Relaxed structures: W(110) on NbC(001) (rock salt structure)

The metal film is strained to fit the substrate, and the learned potential PET-MAD placed it. DFT then relaxed the substrate's upper half and the film's two nearest planes, with the rest of the film rigid.

The substrate's slab alone (20 C and 20 Nb atoms), relaxed in r2SCAN+rVV10:
40
Lattice="3.1645 3.1645 0 -6.3291 9.4936 0 0 0 26.7723" pbc="T T F"
C -0.001 3.163 5.5
C 3.164 3.163 5.5
C -3.165 6.328 5.5
C -0.001 6.328 5.5
C -3.165 9.492 5.5
Nb 1.582 1.582 5.676
Nb -1.583 4.746 5.676
Nb 1.582 4.746 5.676
Nb -4.747 7.911 5.676
Nb -1.583 7.911 5.676
Nb 0 0 7.774
C 1.582 1.582 7.774
Nb 0 3.164 7.774
C -1.582 4.747 7.774
C 1.582 4.747 7.774
Nb -3.164 6.329 7.774
Nb 0 6.329 7.774
C -4.747 7.911 7.774
C -1.582 7.911 7.774
Nb -3.164 9.494 7.774
Nb 1.581 1.581 9.943
Nb -1.583 4.745 9.943
Nb 1.581 4.745 9.943
Nb -4.748 7.91 9.943
Nb -1.583 7.91 9.943
C -0.001 3.163 10.051
C 3.164 3.163 10.051
C -3.165 6.327 10.051
C -0.001 6.328 10.051
C -3.165 9.492 10.051
Nb -0.001 3.163 12.104
Nb 3.164 3.163 12.104
Nb -3.165 6.328 12.104
Nb -0.001 6.328 12.104
Nb -3.165 9.492 12.104
C 1.581 1.581 12.271
C -1.583 4.745 12.271
C 1.581 4.745 12.271
C -4.748 7.91 12.271
C -1.583 7.91 12.271

The strained film alone (28 W atoms), relaxed in r2SCAN+rVV10:
28
Lattice="3.1645 3.1645 0 -6.3291 9.4936 0 0 0 26.7723" pbc="T T F"
W 0.204 1.74 14.507
W -2.056 4.001 14.507
W 0.656 4.453 14.507
W -1.604 6.713 14.507
W -3.865 8.973 14.507
W -1.152 9.425 14.507
W -3.413 11.686 14.507
W -0.931 2.878 16.657
W 1.781 3.331 16.657
W -3.192 5.139 16.657
W -0.479 5.591 16.657
W -2.74 7.851 16.657
W -5 10.112 16.657
W -2.288 10.564 16.657
W 0.197 1.747 18.88
W -2.063 4.008 18.88
W 0.649 4.46 18.88
W -1.611 6.72 18.88
W -3.872 8.98 18.88
W -1.159 9.433 18.88
W -3.419 11.693 18.88
W -0.933 2.877 21.116
W 1.779 3.33 21.116
W -3.193 5.138 21.116
W -0.481 5.59 21.116
W -2.741 7.85 21.116
W -5.002 10.111 21.116
W -2.289 10.563 21.116
